Relaxed point defects in Y2PtGe (P21/m)

Each is one defect in a periodic cell, named by the atoms that it adds and removes. Nearby atoms may have rearranged, and its site needn't be the most stable one. Unless it was free, the lattice is the bulk crystal's, which may come from another functional.

One interstitial C atom (CGe16Pt16Y32), relaxed in PBEsol with the lattice free:
65
Lattice="-11.467 0 -0.0189 -8.798 -8.5341 -7.2602 8.798 -8.5341 7.2602" pbc="T T T"
Ge -13.237 -9.639 -5.678
Ge -7.494 -9.6 -5.746
Pt -11.596 -7.459 -5.169
Pt -17.278 -7.441 -5.232
Y -14.482 -7.427 -4.092
Y -8.73 -7.445 -4.069
Y -14.49 -11.761 -4.024
Y -8.751 -11.717 -4.035
Y -11.534 -9.565 -3.18
Y -5.798 -9.528 -3.208
Y -11.523 -5.315 -3.216
Y -5.787 -5.315 -3.233
Pt -8.709 -13.849 -2.075
Pt -8.741 -9.532 -2.094
Pt -2.934 -9.537 -2.114
Pt -8.71 -5.315 -2.114
Pt -2.981 -5.315 -2.102
Pt -2.99 -13.849 -1.895
Ge -12.847 -11.735 -1.5
Ge -7.134 -11.579 -1.503
Ge -12.8 -7.411 -1.503
Ge -7.075 -7.421 -1.496
Ge -12.8 -3.219 -1.503
Ge -7.075 -3.209 -1.496
Y -4.297 -16.163 -0.565
Y -9.968 -15.993 -0.611
C -4.788 -13.849 -0.606
Y -9.968 -11.705 -0.611
Y -4.297 -11.535 -0.565
Y -9.972 -7.41 -0.592
Y -4.23 -7.441 -0.602
Y -9.972 -3.22 -0.592
Y -4.23 -3.189 -0.602
Y -7.111 -13.849 0.468
Y -1.492 -13.849 0.646
Y -1.531 -9.558 0.629
Y -7.27 -9.503 0.631
Y -1.512 -5.315 0.647
Y -7.27 -1.126 0.631
Y -1.531 -1.072 0.629
Y -7.273 -5.315 0.658
Ge -4.372 -13.849 1.412
Ge 1.37 -13.849 1.48
Ge 1.304 -9.564 1.514
Ge -4.418 -5.315 1.498
Ge -4.439 -9.525 1.582
Ge 1.332 -5.315 1.592
Pt -8.48 -11.723 2.028
Pt -2.798 -11.705 2.091
Pt -2.789 -7.439 2.124
Pt -2.789 -3.191 2.124
Pt -8.516 -7.421 2.187
Pt -8.516 -3.209 2.187
Y -5.684 -11.737 3.168
Y 0.068 -11.719 3.192
Y -5.692 -7.403 3.236
Y 0.047 -7.447 3.225
Y -2.736 -9.598 4.08
Y 3 -9.636 4.052
Y -2.754 -5.315 4.073
Y 3.007 -5.315 4.322
Pt 5.864 -9.627 5.146
Pt 0.057 -9.632 5.166
Ge 1.664 -7.585 5.757
Ge -4.049 -7.429 5.761
